Relaxed structures from a DFT study of an ordered monolayer of the sulfonic acid C10H5F17O3S (R-SO3H → RSO3* + H*, R = 1H,1H,2H,2H-perfluorodecyl, H* on a surface anion) on bare α-Al2O3(0001)

They can include metastable forms, forms that only their symmetry keeps from distorting, and reference structures, such as a clean host or a free molecule. Many lattices were held, and may come from another functional. Learned potentials proposed many of the starting structures, and made any amorphous part.

A slab (40 Al, 20 C, 34 F, 10 H, 66 O and 2 S atoms), relaxed in rev-vdW-DF2 with the first 25 atoms held:
172
Lattice="-9.881 7.7793 0 -2.6948 -7.7793 0 0 0 42" pbc="T T F"
Al -2.694 -7.779 1
Al -3.592 -3.111 1
Al -8.084 -1.556 1
Al -4.49 1.556 1
Al -8.982 3.112 1
O -5.887 -5.154 1.137
O -3.316 -4.77 1.137
O -7.807 -3.214 1.137
O -5.167 -2.522 1.137
O -2.294 -2.043 1.137
O -9.658 -0.966 1.137
O -6.786 -0.487 1.137
O -4.214 -0.102 1.137
O -1.574 0.59 1.137
O -11.277 1.069 1.137
O -8.705 1.453 1.137
O -6.065 2.146 1.137
O -10.557 3.702 1.137
O -7.684 4.181 1.137
O -9.604 6.121 1.137
Al -1.796 -5.186 2.002
Al -6.287 -3.63 2.002
Al -2.694 -0.518 2.002
Al -7.185 1.038 2.002
Al -8.084 5.705 2.002
Al -4.489 -5.699 2.302
Al -5.401 -1.03 2.303
Al -9.876 0.516 2.301
Al -6.288 3.633 2.309
Al -10.771 5.176 2.301
O -2.936 -6.171 3.342
O -4.898 -4.117 3.292
O -2.107 -3.71 3.319
O -6.566 -2.178 3.3
O -3.794 -1.495 3.298
O -1.284 -0.983 3.311
O -11.057 -0.63 3.288
O -8.298 0.066 3.272
O -5.745 0.565 3.317
O -2.975 0.94 3.312
O -10.301 2.108 3.286
O -7.465 2.485 3.295
O -4.703 3.188 3.3
O -9.202 4.726 3.3
O -6.688 5.22 3.295
Al -3.646 -3.135 4.188
Al -8.098 -1.543 4.188
Al -12.513 -0.03 4.219
Al -4.483 1.611 4.234
Al -8.994 3.09 4.199
Al -2.676 -0.503 4.48
Al -7.18 1.063 4.638
Al -1.817 -5.196 4.653
Al -6.316 -3.61 4.671
Al -8.074 5.662 4.663
O -6.982 -0.581 5.431
O -10.388 3.587 5.449
O -3.337 -4.518 5.532
O -7.841 -3.005 5.513
O -4.953 -2.592 5.498
O -9.495 -1.079 5.495
O -11.487 0.943 5.519
O -8.716 1.648 5.475
O -5.842 2.039 5.526
O -3.364 2.548 5.538
O -7.851 4.027 5.521
O -9.616 6.342 5.507
O -2.466 -1.975 5.642
O -4.091 0.048 5.583
O -1.476 0.447 5.685
Al -5.486 -0.991 6.413
Al -10.716 5.12 6.434
Al -9.858 0.485 6.537
Al -6.298 3.614 6.602
Al -4.492 -5.598 6.69
Al -3.613 -3.128 6.826
Al -8.141 -1.588 6.79
Al -8.933 3.035 6.805
Al -12.473 0.095 6.895
Al -4.489 1.66 6.898
Al -2.683 -0.401 6.974
O -2.058 -3.478 7.619
O -6.544 -1.937 7.556
O -8.48 -0.047 7.626
O -5.599 0.45 7.608
O -10.12 1.965 7.607
O -9.386 4.615 7.578
O -3.928 -1.503 7.683
O -1.151 -1.04 7.713
O -2.954 1.158 7.7
O -7.443 2.566 7.747
O -6.554 5.103 7.731
O -2.989 -6.129 7.76
O -4.773 -4.098 7.793
O -11.052 -0.514 7.766
O -4.867 3.159 7.775
Al -7.162 0.886 8.207
Al -11.536 2.724 8.21
Al -8.128 5.601 8.25
Al -6.35 -3.492 8.279
H -4.201 -1.349 8.631
H -1.143 -1.328 8.666
O -10.653 3.357 9.829
O -7.023 -0.182 9.917
O -6.551 -2.685 10.022
O -8.693 4.979 10.043
O -1.13 -2.004 10.225
O -4.715 -1.058 10.197
S -6.136 -1.278 10.411
S -10.122 4.634 10.393
H -8.275 -2.333 11.693
H -2.361 -3.729 11.855
F -11.102 1.503 11.864
F -3.791 -6.248 12.048
C -10.068 4.217 12.13
C -6.418 -1.289 12.175
H -9.31 3.427 12.236
C -7.822 -1.794 12.54
H -6.225 -0.261 12.516
C -1.589 -4.004 12.592
H -5.627 -1.946 12.564
H -9.722 5.116 12.659
H -8.493 -0.967 12.816
C -11.566 2.29 12.889
F -6.806 3.659 12.917
C -3.151 -5.956 13.217
F -2.183 -0.814 13.188
F -6.827 -3.769 13.409
H -1.849 -3.486 13.524
C -7.729 -2.766 13.7
F -9.567 7.404 13.727
F -3.818 -4.919 13.818
F -10.764 2 13.984
C -6.397 4.34 14.038
C -3.238 -7.185 14.179
C -1.981 -0.046 14.298
F -2.931 0.933 14.335
F -7.771 1.657 14.318
F -7.305 5.338 14.286
F -3.86 -2.27 14.527
F -7.271 -2.124 14.838
F -5.372 2.464 15.129
C -6.403 3.349 15.26
F -8.791 3.378 15.304
F -2.83 -6.787 15.419
C -7.732 2.518 15.381
F -1.126 -1.844 15.591
C -2.15 -0.929 15.588
F -9.347 0.105 15.631
C -3.517 -1.699 15.722
F -5.445 -4 16.08
F -4.48 -0.792 16.052
F -2.681 -3.849 16.344
F -6.216 4.078 16.397
F -2.041 -0.133 16.686
C -7.879 1.684 16.705
C -3.474 -2.836 16.804
C -9.194 0.822 16.782
F -6.8 0.852 16.811
F -10.25 1.678 16.915
F -8.368 6.319 17.053
C -4.856 -3.471 17.173
F -5.681 -2.558 17.726
F -8.323 -1.189 17.725
F -7.883 2.545 17.762
F -2.933 -2.338 17.954
C -9.227 -0.199 17.97
F -4.64 -4.46 18.069
C -10.619 -0.883 18.193
F -11.538 0.007 18.62
F -8.889 0.433 19.131
F -7.783 5.937 19.135

A slab (40 Al, 20 C, 34 F, 10 H, 66 O and 2 S atoms), relaxed in rev-vdW-DF2 with the first 25 atoms held:
172
Lattice="-9.881 7.7793 0 -2.6948 -7.7793 0 0 0 42" pbc="T T F"
Al -2.694 -7.779 1
Al -3.592 -3.111 1
Al -8.084 -1.556 1
Al -4.49 1.556 1
Al -8.982 3.112 1
O -5.887 -5.154 1.137
O -3.316 -4.77 1.137
O -7.807 -3.214 1.137
O -5.167 -2.522 1.137
O -2.294 -2.043 1.137
O -9.658 -0.966 1.137
O -6.786 -0.487 1.137
O -4.214 -0.102 1.137
O -1.574 0.59 1.137
O -11.277 1.069 1.137
O -8.705 1.453 1.137
O -6.065 2.146 1.137
O -10.557 3.702 1.137
O -7.684 4.181 1.137
O -9.604 6.121 1.137
Al -1.796 -5.186 2.002
Al -6.287 -3.63 2.002
Al -2.694 -0.518 2.002
Al -7.185 1.038 2.002
Al -8.084 5.705 2.002
Al -4.501 -5.698 2.296
Al -5.392 -1.039 2.307
Al -9.87 0.516 2.302
Al -6.285 3.631 2.307
Al -10.776 5.185 2.295
O -2.9 -6.162 3.29
O -4.864 -4.113 3.323
O -2.096 -3.734 3.295
O -6.57 -2.19 3.323
O -3.815 -1.486 3.291
O -1.305 -1.004 3.277
O -11.054 -0.586 3.323
O -8.305 0.055 3.321
O -5.792 0.538 3.284
O -2.972 0.932 3.289
O -10.274 2.125 3.3
O -7.468 2.489 3.281
O -4.704 3.178 3.299
O -9.209 4.731 3.312
O -6.687 5.248 3.32
Al -0.042 -0.02 4.145
Al -3.602 -3.067 4.22
Al -4.497 1.535 4.178
Al -8.944 3.102 4.204
Al -8.072 -1.56 4.258
Al -1.799 -5.169 4.495
Al -7.189 0.986 4.648
Al -6.294 -3.627 4.659
Al -2.705 -0.508 4.65
Al -8.048 5.745 4.665
O -5.872 1.992 5.43
O -9.59 6.389 5.444
O -7.851 -2.995 5.546
O -4.971 -2.652 5.548
O -2.484 -2.145 5.476
O -6.958 -0.631 5.549
O -4.208 0.091 5.503
O -1.359 0.528 5.472
O -8.682 1.69 5.506
O -3.372 2.499 5.477
O -7.854 4.095 5.492
O -3.239 -4.618 5.6
O -9.455 -1.057 5.628
O -10.454 3.584 5.557
O -11.451 1.157 5.654
Al -6.256 3.522 6.341
Al -4.572 -5.695 6.48
Al -0.913 -2.53 6.491
Al -5.39 -1.066 6.598
Al -12.542 -0.012 6.721
Al -9.752 0.569 6.665
Al -4.464 1.496 6.788
Al -8.897 3.177 6.846
Al -3.623 -3.082 6.883
Al -8.067 -1.5 6.941
Al -11.568 2.651 7.046
O -4.911 3.094 7.528
O -2.055 -3.528 7.633
O -1.112 -1.059 7.562
O -11.042 -0.324 7.64
O -5.599 0.426 7.648
O -7.374 2.775 7.641
O -9.36 4.723 7.601
O -3.04 -6.192 7.689
O -4.744 -4.247 7.709
O -2.924 1.094 7.695
O -10.053 2.092 7.693
O -6.583 -2.09 7.779
O -3.947 -1.557 7.753
O -8.326 0.095 7.796
O -9.37 -2.403 8.089
Al -6.327 -3.763 8.243
Al -2.62 -0.544 8.246
Al -7.017 1.187 8.257
Al -8.412 5.919 8.383
H -3.329 -6.134 8.62
H -6.329 4.849 8.847
H -1.689 -3.337 9.52
O -6.14 1.764 9.897
O -9.38 6.326 9.917
O -6.81 -4.469 9.983
O -1.912 -0.669 9.995
H -9.59 3.285 10.067
S -5.495 2.967 10.509
O -6.356 4.139 10.523
C -1.362 -3.171 10.566
S -0.81 -1.485 10.662
F -11.501 1.706 10.912
C -10.11 3.651 10.967
H -2.222 -3.213 11.251
F -8.681 1.214 11.282
H -9.376 4.141 11.629
H -3.705 0.897 11.667
C -10.668 2.463 11.72
H -5.387 0.312 11.753
F -10.26 -0.693 11.884
O -0.633 -1.067 12.02
C -4.656 0.993 12.216
C -5.185 2.427 12.182
C -9.559 1.528 12.291
H -4.483 3.155 12.613
F -3.384 -1.38 12.711
H -6.159 2.516 12.688
F -11.425 2.894 12.79
C -10.083 0.181 12.916
F -8.858 2.253 13.225
F -7.917 -0.697 13.334
F -11.272 0.404 13.537
F -5.406 -1.613 13.58
C -4.42 0.541 13.646
F -7.282 5.084 13.552
C -4.19 -0.999 13.749
C -9.119 -0.478 13.957
F -3.674 -3.684 14.099
F -3.326 1.189 14.183
F -5.508 0.85 14.439
F -7.671 -3.196 14.595
C -9.628 -1.839 14.559
F -8.936 0.382 14.997
C -3.55 -1.509 15.084
F -2.212 -1.249 15.052
C -3.773 -3.05 15.305
F -8.041 6.194 15.311
C -8.544 -2.57 15.445
F -3.725 -5.822 15.718
F -1.547 -3.825 15.678
F -7.182 3.252 15.682
F -5.034 -3.235 15.798
F -4.107 -0.835 16.133
F -7.847 -1.662 16.184
C -2.757 -3.711 16.298
F -11.137 1.344 16.386
F -4.526 2.66 16.433
C -6.442 4.135 16.417
C -3.212 -5.137 16.78
C -5.386 3.317 17.236
F -7.249 4.747 17.33
F -2.625 -2.899 17.388
C -11.936 1.788 17.394
F -0.759 -0.165 17.504
F -4.191 -4.989 17.723
F -6.052 2.413 17.991
F -7.38 -3.644 18.053
C -2.536 -7.241 18.205
F -11.192 2.569 18.235
F -11.352 -0.26 18.445
F -3.074 -6.873 19.386

A slab (40 Al, 20 C, 34 F, 10 H, 66 O and 2 S atoms), relaxed in rev-vdW-DF2 with the first 25 atoms held:
172
Lattice="-9.881 7.7793 0 -2.6948 -7.7793 0 0 0 42" pbc="T T F"
Al -2.694 -7.779 1
Al -3.592 -3.111 1
Al -8.084 -1.556 1
Al -4.49 1.556 1
Al -8.982 3.112 1
O -5.887 -5.154 1.137
O -3.316 -4.77 1.137
O -7.807 -3.214 1.137
O -5.167 -2.522 1.137
O -2.294 -2.043 1.137
O -9.658 -0.966 1.137
O -6.786 -0.487 1.137
O -4.214 -0.102 1.137
O -1.574 0.59 1.137
O -11.277 1.069 1.137
O -8.705 1.453 1.137
O -6.065 2.146 1.137
O -10.557 3.702 1.137
O -7.684 4.181 1.137
O -9.604 6.121 1.137
Al -1.796 -5.186 2.002
Al -6.287 -3.63 2.002
Al -2.694 -0.518 2.002
Al -7.185 1.038 2.002
Al -8.084 5.705 2.002
Al -4.495 -5.701 2.301
Al -0.903 -2.596 2.299
Al -5.383 -1.042 2.304
Al -9.878 0.525 2.298
Al -6.285 3.627 2.302
O -2.919 -6.145 3.274
O -4.887 -4.095 3.308
O -2.077 -3.727 3.313
O -6.558 -2.168 3.319
O -3.794 -1.506 3.313
O -1.28 -1.025 3.309
O -11.065 -0.626 3.298
O -8.309 0.057 3.325
O -5.796 0.546 3.292
O -2.977 0.922 3.277
O -10.277 2.116 3.288
O -7.486 2.504 3.313
O -4.708 3.183 3.283
O -9.191 4.729 3.298
O -6.679 5.238 3.309
Al -2.714 -7.75 4.166
Al -3.588 -3.115 4.238
Al -8.066 -1.57 4.226
Al -4.483 1.553 4.158
Al -9.014 3.115 4.213
Al -8.082 5.71 4.542
Al -1.818 -5.157 4.634
Al -6.266 -3.64 4.649
Al -7.19 1.051 4.632
Al -2.677 -0.559 4.658
O -11.484 0.96 5.419
O -5.868 2.022 5.444
O -3.335 -4.549 5.506
O -7.779 -2.982 5.504
O -4.215 0.061 5.475
O -1.371 0.445 5.454
O -8.712 1.658 5.512
O -3.346 2.491 5.456
O -10.367 3.572 5.514
O -4.958 -2.605 5.572
O -2.487 -2.169 5.61
O -9.49 -1.066 5.597
O -7.019 -0.576 5.569
O -7.84 4.162 5.565
O -9.514 6.262 5.579
Al -5.429 -1.019 6.4
Al -9.985 0.596 6.372
Al -4.481 -5.709 6.486
Al -6.243 3.605 6.471
Al -10.802 5.099 6.633
Al -4.443 1.5 6.725
Al -9.881 7.745 6.764
Al -3.552 -3.157 6.908
Al -7.977 -1.568 6.91
Al -8.996 3.054 6.869
Al -8.07 5.675 7.26
O -4.892 3.024 7.54
O -3.101 -6.284 7.554
O -10.966 -0.411 7.607
O -5.547 0.367 7.622
O -2.95 1.125 7.614
O -7.427 2.668 7.61
O -4.735 -4.212 7.747
O -9.163 -2.644 7.688
O -6.43 -2.062 7.734
O -1.084 -1.148 7.657
O -10.118 1.929 7.69
O -9.349 4.601 7.696
O -2.053 -3.687 7.766
O -3.729 -1.543 8.083
O -8.19 -0.002 8.085
Al -6.35 -3.766 8.21
Al -11.708 2.421 8.263
Al -2.369 -0.292 8.387
Al -6.837 1.246 8.354
H -4.547 -1.499 8.624
H -9.014 0.019 8.62
H -6.677 4.673 9.734
O -6.093 1.88 9.942
O -2.168 -6.065 9.969
O -6.853 -4.252 9.955
O -1.639 0.368 9.961
H -4.457 -4.642 10.244
F -9.463 -0.342 10.73
S -5.368 2.973 10.682
S -3.342 -6.608 10.76
C -6.464 4.379 10.778
H -7.51 -2.002 11.039
C -4.21 -5.123 11.202
F -4.182 -2.195 11.231
H -7.377 4.03 11.282
H -2.354 -4.032 11.563
C -8.411 -2.33 11.579
H -5.134 -5.424 11.715
O -2.91 -7.32 11.922
C -9.241 -1.099 11.877
O -4.996 2.536 11.997
C -3.304 -4.255 12.074
F -8.626 2.061 12.142
C -3.977 -2.937 12.394
F -10.47 -1.434 12.379
H -8.084 -2.748 12.545
F -7.21 -0.036 12.499
F -3.663 0.137 12.697
F -1.916 -1.839 12.754
F -5.221 -3.147 12.94
C -8.508 -0.189 12.913
H -3.071 -4.768 13.02
F -10.454 1.205 13.056
C -9.1 1.243 13.14
C -3.116 -2.066 13.366
C -3.737 -0.693 13.781
F -9.889 3.828 13.849
F -7.673 3.929 14.006
F -8.507 -0.862 14.107
F -5.046 -0.878 14.117
F -5.364 -5.532 14.272
F -2.887 -2.802 14.502
C -8.715 1.856 14.535
C -8.807 3.421 14.578
F -4.757 1.661 14.769
F -1.686 -0.063 14.852
F -7.438 1.5 14.851
C -3.038 0.009 14.999
C -3.453 1.522 15.129
F -9.035 6.189 15.066
F -9.566 1.336 15.47
F -7.021 -3.656 15.697
C -8.945 3.998 16.031
F -3.394 -0.648 16.142
C -8.553 5.51 16.147
F -4.861 -3.578 16.197
F -7.193 5.602 16.167
F -10.242 3.845 16.43
C -6.067 -4.082 16.578
C -3.288 2.127 16.562
F -8.137 3.283 16.869
F -4.771 -6.028 17.067
F -0.549 -1.396 17.376
F -4.275 1.628 17.363
C -9.092 6.221 17.431
F -11.209 -0.34 17.527
F -6.241 -2.127 17.91
C -6.415 -3.466 17.971
F -7.699 -3.715 18.308
F -8.78 5.502 18.535
F -5.599 -3.971 18.925
